Relaxed structures: amorphous Ta67Si33 oxide

A learned potential made each cell by melting and quenching, and DFT then relaxed it at 0 K.

A cell of the glass, with its volume free (O70Si10Ta20), relaxed in r2SCAN+rVV10:
100
Lattice="11.0834 0 0 0 11.0834 0 0 0 11.0834" pbc="T T T"
O 2.024 3.651 0.136
O 5.486 7.209 0.09
O 0.931 9.778 0.22
Si 6.346 1.404 0.359
Ta 2.616 10.437 0.427
O 7.804 6.943 0.807
O 3.301 8.636 0.781
Ta 2.727 5.097 0.973
O 7.319 0.506 1.294
O 5.567 2.512 1.325
O 10.706 2.836 1.335
O 6.583 9 1.528
O 4.707 5.305 1.554
O 9.77 9.868 1.556
O 1.179 5.859 1.661
Ta 6.211 6.821 1.984
O 3.15 11.031 2.172
Si 6.943 10.386 2.325
O 6.907 4.923 2.353
Ta 5.165 3.71 2.668
O 3.139 3.919 2.731
O 0.455 8.541 2.742
O 9.828 6.146 2.778
Si 10.358 2.474 2.884
O 4.747 7.573 2.986
O 5.626 10.994 3.044
O 10.004 0.944 3.087
Ta 0.539 6.797 3.2
Si 4.129 0.264 3.412
O 9.262 3.537 3.411
Ta 10.348 10.1 3.383
O 7.406 7.06 3.541
O 8.077 10.155 3.482
O 0.741 2.752 3.621
Ta 8.398 5.264 3.594
O 4.027 1.89 3.694
O 2.404 6.691 3.845
O 1.088 10.616 3.916
O 6.274 3.295 4.11
Si 3.972 6.855 4.229
Ta 2.412 2.949 4.372
O 4.786 5.415 4.456
O 9.743 8.654 4.52
O 3.713 10.488 4.775
O 11.058 6.063 4.946
O 6.082 9.312 5
Ta 7.936 8.932 5.167
O 2.029 4.459 5.36
O 7.937 5.033 5.425
O 4.046 7.863 5.511
O 10.484 10.902 5.51
O 2.209 1.555 5.629
Si 4.622 9.382 5.643
Ta 5.99 4.278 5.798
Ta 1.353 10.923 5.792
Si 0.96 5.47 6.055
O 4.223 3.374 6.199
O 7.848 7.466 6.293
O 8.303 10.189 6.501
O 1.959 9.28 6.586
O 6.755 2.849 6.721
O 1.819 6.614 6.757
O 6.087 5.596 7.127
O 0.185 4.564 7.154
O 4.707 9.928 7.155
Ta 9.774 0.071 7.38
O 0.578 0.531 7.431
Si 2.08 7.978 7.57
Ta 7.957 6.122 7.651
O 8.958 1.651 7.996
Ta 3.837 2.958 8.003
O 9.765 6.703 8.027
O 3.656 1.14 8.283
O 6.437 0.768 8.368
O 3.458 7.753 8.385
Ta 7.385 2.594 8.542
O 2.357 4.02 8.505
O 8.142 4.351 8.464
Si 0.761 4.378 8.659
O 0.9 8.106 8.67
O 10.002 9.975 8.749
Ta 4.988 10.837 8.829
O 5.353 3.348 8.906
O 7.394 7.135 9.093
Si 10.821 7.104 9.197
O 0.038 3.097 9.326
O 0.469 5.681 9.572
O 5.629 9.101 9.664
O 3.308 9.964 9.76
Ta 3.967 7.988 10.233
O 7.295 2.25 10.435
O 10.139 7.889 10.438
O 8.167 9.806 10.516
O 3.109 6.264 10.647
Ta 7.204 8.222 10.647
O 5.174 0.535 10.721
O 10.459 0.712 10.651
Ta 10.106 9.855 10.778
O 2.042 1.115 10.942
Ta 0.505 2.181 10.896

A cell of the glass, with its volume free (O70Si10Ta20), relaxed in r2SCAN+rVV10:
100
Lattice="11.3278 0 0 0 11.3278 0 0 0 11.3278" pbc="T T T"
O 0.28 9.201 0.42
O 8.256 9.667 0.547
Si 1.554 10.139 0.646
O 6.61 5.997 0.725
O 5.678 9.753 0.661
Si 10.648 8.082 1.081
O 4.189 2.314 1.191
O 1.227 0.205 1.429
O 1.658 3.286 1.434
Si 8.385 1.452 1.527
O 2.6 9.295 1.54
Ta 0.315 1.839 1.642
Ta 4.411 8.782 1.627
O 0.118 6.833 1.702
O 9.918 1.049 1.836
Ta 0.868 5.116 1.884
O 7.463 0.153 2.006
O 10.557 3.8 2.068
O 8.134 2.866 2.255
O 9.947 8.796 2.349
O 8.438 5.474 2.453
O 2.611 5.563 2.467
O 4.939 7.25 2.549
Ta 8.305 9.66 2.642
O 5.488 4.509 2.696
Ta 6.637 6.21 2.651
Si 9.105 4.065 2.798
O 7.382 8.061 2.755
Ta 4.552 2.928 2.871
O 4.729 10.063 3.049
O 5.911 1.784 3.449
O 0.75 1.928 3.627
O 3.608 1.061 3.804
O 0.617 5.061 3.867
Ta 5.432 0.042 4.205
O 3.132 3.48 4.164
O 7.054 10.329 4.222
O 9.402 10.362 4.208
O 9.224 4.061 4.43
Ta 2.376 5.366 4.429
O 6.727 5.84 4.558
Ta 2.125 1.607 4.797
O 2.574 7.195 4.763
O 9.159 1.608 5.273
O 1.642 11.271 5.545
O 4.338 5.676 5.633
Ta 8.484 11.164 5.629
O 6.75 0.947 5.733
Si 5.907 5.275 5.821
O 4.604 10.892 5.833
O 5.967 3.648 5.996
Ta 9.367 3.29 6.119
O 5.256 8.385 6.135
O 1.786 4.993 6.286
Ta 3.694 7.486 6.355
O 2.256 2.448 6.522
O 11.15 3.192 6.567
O 2.662 9.02 6.58
O 7.499 9.861 6.819
Si 1.834 10.339 6.867
Si 1.319 3.672 7.062
O 9.023 4.966 7.14
O 6.492 6.016 7.172
O 9.65 11.286 7.184
Ta 6.303 2.203 7.264
Ta 5.715 10.111 7.259
O 0.414 9.816 7.428
O 8.081 2.579 7.534
O 5.801 0.507 8.026
O 2.639 11.182 8.014
O 3.685 6.94 8.189
Ta 8.045 6.056 8.297
Si 10.704 10.736 8.271
O 9.164 7.515 8.505
O 5.235 2.884 8.703
O 1.231 3.815 8.657
O 5.002 9.204 8.735
O 0.349 0.521 9.001
Si 1.944 0.35 9.398
O 9.967 9.876 9.423
Ta 4.932 7.439 9.567
O 6.956 7.611 9.583
O 7.358 10.25 9.624
O 5.395 5.595 9.78
O 7.919 5.018 9.87
O 2.644 1.714 9.953
Ta 8.606 8.721 10.033
Ta 4.593 2.556 10.522
Ta 1.483 3.537 10.524
O 2.146 10.523 10.52
O 5.316 0.772 10.687
O 3.316 3.998 10.663
Si 6.538 5.021 10.781
O 0.157 2.226 11.101
O 6.121 3.512 11.165
O 0.731 5.088 11.205
O 9.622 7.619 11.235
O 4.149 7.804 11.179
Ta 6.839 11.089 11.193
O 8.008 1.337 11.282

A cell of the glass, with its volume free (O70Si10Ta20), relaxed in r2SCAN+rVV10:
100
Lattice="11.2261 0 0 0 11.2261 0 0 0 11.2261" pbc="T T T"
O 3.185 2.67 0.068
Ta 4.85 3.57 0.131
Ta 1.301 6.331 0.059
O 6.352 5.005 0.239
O 10.733 6.071 0.261
O 0.248 2.171 0.611
O 5.493 7.414 0.675
O 4.546 9.995 0.773
Ta 9.762 7.745 0.933
Ta 6.267 9.128 0.874
O 5.967 2.26 0.99
O 8.312 6.476 0.982
O 0.756 8.097 1.077
Ta 9.659 2.792 1.348
O 8.234 8.967 1.413
O 1.919 10.45 1.396
Si 7.373 5.266 1.504
O 2.539 6.136 1.522
O 10.41 9.838 1.539
Si 8.841 10.644 1.634
O 7.017 11.034 1.638
O 8.159 3.876 1.798
O 9.188 1.098 1.907
O 4.361 4.259 1.906
Si 0.716 9.502 1.941
Si 3.461 10.455 1.907
O 3.988 0.768 2.179
Ta 5.841 1.061 2.425
Si 3.104 4.999 2.56
O 10.583 3.602 2.753
O 1.893 3.957 2.769
O 10.357 7.042 2.758
O 6.651 5.654 2.912
O 6.093 8.903 2.875
O 3.59 9.482 3.205
O 8.788 10.335 3.381
O 6.418 2.468 3.632
O 0.697 9.555 3.566
Si 0.618 3.788 3.742
O 3.494 5.528 4.059
O 8.175 7.569 4.15
O 5.533 0.11 4.178
Ta 5.314 9.472 4.422
Ta 10.134 6.465 4.459
O 2.554 0.037 4.576
O 0.863 2.437 4.587
O 0.329 5.15 4.61
O 8.755 5.155 4.629
O 1.936 7.638 4.633
Ta 7.059 6.104 4.739
O 5.399 7.327 4.902
Ta 8.679 9.347 4.916
O 3.703 2.635 5.061
Ta 1.799 9.568 5.139
Ta 5.543 2.833 5.226
Ta 3.519 6.954 5.313
O 5.919 4.596 5.519
O 10.205 8.078 5.457
O 6.906 9.496 5.543
Ta 2.216 1.537 5.653
O 3.739 9.03 5.669
O 9.388 10.629 6.088
O 0.748 11.056 6.201
O 7.606 6.548 6.576
O 6.101 1.869 6.72
O 1.472 8.744 6.928
Si 10.548 11.202 7.034
O 3.19 0.713 7.086
O 10.376 1.581 7.082
O 1.557 2.781 7.06
O 3.191 6.68 7.128
O 10.329 4.158 7.284
Si 0.037 2.856 7.495
Si 7.913 6.929 8.106
O 8.292 8.481 8.241
O 7.918 3.05 8.444
Ta 2.567 8.169 8.358
O 10.302 10.561 8.503
Ta 6.418 1.618 8.588
Si 3.266 0.314 8.654
O 7.642 0.263 8.839
O 8.993 5.905 8.829
O 6.583 6.466 8.933
O 2.899 9.971 8.859
O 4.839 0.583 8.989
Ta 9.329 4.063 8.988
O 11.189 2.913 9.155
O 4.2 7.744 9.36
O 2.134 1.171 9.466
Ta 8.743 9.937 9.535
O 5.658 2.936 9.707
O 1.498 7.337 9.652
Ta 5.29 6.528 10.248
O 4.089 5.111 10.304
O 9.731 8.465 10.444
O 6.933 9.329 10.382
Ta 1.434 2.632 10.531
O 1.467 4.567 10.598
O 9.367 3.525 10.802
O 8.927 10.89 11.149
